Relaxed structures from a DFT study of Ir (Fm-3m); in compression along [111]

They can include metastable forms, forms that only their symmetry keeps from distorting, and reference structures, such as a clean host or a free molecule. Many lattices were held, and may come from another functional.

The crystal (Ir), relaxed in r2SCAN with its compressive strain held at 0.8% and its other strains free:
{"group": "R-3m", "cell": {"a": 2.722, "c": 6.604}, "sites": [["Ir", "3a", 0, 0, 0]]}

The crystal (Ir), relaxed in r2SCAN with its compressive strain held at 2% and its other strains free:
{"group": "R-3m", "cell": {"a": 2.73, "c": 6.524}, "sites": [["Ir", "3a", 0, 0, 0]]}

The crystal (Ir), relaxed in r2SCAN with its compressive strain held at 4% and its other strains free:
{"group": "R-3m", "cell": {"a": 2.744, "c": 6.391}, "sites": [["Ir", "3a", 0, 0, 0]]}

The crystal (Ir), relaxed in r2SCAN with its compressive strain held at 6% and its other strains free:
{"group": "R-3m", "cell": {"a": 2.761, "c": 6.258}, "sites": [["Ir", "3a", 0, 0, 0]]}

The crystal (Ir), relaxed in r2SCAN with its compressive strain held at 8% and its other strains free:
{"group": "R-3m", "cell": {"a": 2.78, "c": 6.125}, "sites": [["Ir", "3a", 0, 0, 0]]}

The crystal (Ir), relaxed in r2SCAN with its compressive strain held at 10% and its other strains free:
{"group": "R-3m", "cell": {"a": 2.807, "c": 5.991}, "sites": [["Ir", "3a", 0, 0, 0]]}

The crystal (Ir), relaxed in r2SCAN with its compressive strain held at 12% and its other strains free:
{"group": "R-3m", "cell": {"a": 2.84, "c": 5.858}, "sites": [["Ir", "3a", 0, 0, 0]]}

The crystal (Ir), relaxed in r2SCAN with its compressive strain held at 16% and its other strains free:
{"group": "R-3m", "cell": {"a": 2.944, "c": 5.592}, "sites": [["Ir", "3a", 0, 0, 0]]}

The crystal (Ir), relaxed in r2SCAN with its compressive strain held at 14% and its other strains free:
{"group": "R-3m", "cell": {"a": 2.886, "c": 5.725}, "sites": [["Ir", "3a", 0, 0, 0]]}

The crystal (Ir), relaxed in r2SCAN with its compressive strain held at 18% and its other strains free:
{"group": "R-3m", "cell": {"a": 3.101, "c": 5.459}, "sites": [["Ir", "3a", 0, 0, 0]]}

The crystal (Ir), relaxed in r2SCAN with its compressive strain held at 14.52% and its other strains free:
{"group": "R-3m", "cell": {"a": 2.9, "c": 5.69}, "sites": [["Ir", "3a", 0, 0, 0]]}

The crystal (Ir), relaxed in PBEsol with its compressive strain held at 0.8% and its other strains free:
{"group": "R-3m", "cell": {"a": 2.713, "c": 6.58}, "sites": [["Ir", "3a", 0, 0, 0]]}

The crystal (Ir), relaxed in PBEsol with its compressive strain held at 2% and its other strains free:
{"group": "R-3m", "cell": {"a": 2.72, "c": 6.501}, "sites": [["Ir", "3a", 0, 0, 0]]}

The crystal (Ir), relaxed in PBEsol with its compressive strain held at 4% and its other strains free:
{"group": "R-3m", "cell": {"a": 2.734, "c": 6.368}, "sites": [["Ir", "3a", 0, 0, 0]]}

The crystal (Ir), relaxed in PBEsol with its compressive strain held at 6% and its other strains free:
{"group": "R-3m", "cell": {"a": 2.751, "c": 6.235}, "sites": [["Ir", "3a", 0, 0, 0]]}

The crystal (Ir), relaxed in PBEsol with its compressive strain held at 8% and its other strains free:
{"group": "R-3m", "cell": {"a": 2.77, "c": 6.103}, "sites": [["Ir", "3a", 0, 0, 0]]}

The crystal (Ir), relaxed in PBEsol with its compressive strain held at 10% and its other strains free:
{"group": "R-3m", "cell": {"a": 2.797, "c": 5.97}, "sites": [["Ir", "3a", 0, 0, 0]]}

The crystal (Ir), relaxed in PBEsol with its compressive strain held at 12% and its other strains free:
{"group": "R-3m", "cell": {"a": 2.829, "c": 5.837}, "sites": [["Ir", "3a", 0, 0, 0]]}

The crystal (Ir), relaxed in PBEsol with its compressive strain held at 16% and its other strains free:
{"group": "R-3m", "cell": {"a": 2.932, "c": 5.572}, "sites": [["Ir", "3a", 0, 0, 0]]}

The crystal (Ir), relaxed in PBEsol with its compressive strain held at 14% and its other strains free:
{"group": "R-3m", "cell": {"a": 2.875, "c": 5.705}, "sites": [["Ir", "3a", 0, 0, 0]]}

The crystal (Ir), relaxed in PBEsol with its compressive strain held at 18% and its other strains free:
{"group": "R-3m", "cell": {"a": 3.071, "c": 5.439}, "sites": [["Ir", "3a", 0, 0, 0]]}

The crystal (Ir), relaxed in PBEsol with its compressive strain held at 14.56% and its other strains free:
{"group": "R-3m", "cell": {"a": 2.89, "c": 5.667}, "sites": [["Ir", "3a", 0, 0, 0]]}

The crystal (Ir), relaxed in RPBE with its compressive strain held at 0.8% and its other strains free:
{"group": "R-3m", "cell": {"a": 2.752, "c": 6.676}, "sites": [["Ir", "3a", 0, 0, 0]]}

The crystal (Ir), relaxed in RPBE with its compressive strain held at 2% and its other strains free:
{"group": "R-3m", "cell": {"a": 2.759, "c": 6.595}, "sites": [["Ir", "3a", 0, 0, 0]]}

The crystal (Ir), relaxed in RPBE with its compressive strain held at 4% and its other strains free:
{"group": "R-3m", "cell": {"a": 2.773, "c": 6.461}, "sites": [["Ir", "3a", 0, 0, 0]]}

The crystal (Ir), relaxed in RPBE with its compressive strain held at 6% and its other strains free:
{"group": "R-3m", "cell": {"a": 2.79, "c": 6.326}, "sites": [["Ir", "3a", 0, 0, 0]]}

The crystal (Ir), relaxed in RPBE with its compressive strain held at 8% and its other strains free:
{"group": "R-3m", "cell": {"a": 2.81, "c": 6.191}, "sites": [["Ir", "3a", 0, 0, 0]]}

The crystal (Ir), relaxed in RPBE with its compressive strain held at 10% and its other strains free:
{"group": "R-3m", "cell": {"a": 2.837, "c": 6.057}, "sites": [["Ir", "3a", 0, 0, 0]]}

The crystal (Ir), relaxed in RPBE with its compressive strain held at 12% and its other strains free:
{"group": "R-3m", "cell": {"a": 2.871, "c": 5.922}, "sites": [["Ir", "3a", 0, 0, 0]]}

The crystal (Ir), relaxed in RPBE with its compressive strain held at 16% and its other strains free:
{"group": "R-3m", "cell": {"a": 2.978, "c": 5.653}, "sites": [["Ir", "3a", 0, 0, 0]]}

The crystal (Ir), relaxed in RPBE with its compressive strain held at 14% and its other strains free:
{"group": "R-3m", "cell": {"a": 2.917, "c": 5.788}, "sites": [["Ir", "3a", 0, 0, 0]]}

The crystal (Ir), relaxed in RPBE with its compressive strain held at 18% and its other strains free:
{"group": "R-3m", "cell": {"a": 3.144, "c": 5.518}, "sites": [["Ir", "3a", 0, 0, 0]]}

The crystal (Ir), relaxed in RPBE with its compressive strain held at 14.64% and its other strains free:
{"group": "R-3m", "cell": {"a": 2.936, "c": 5.744}, "sites": [["Ir", "3a", 0, 0, 0]]}
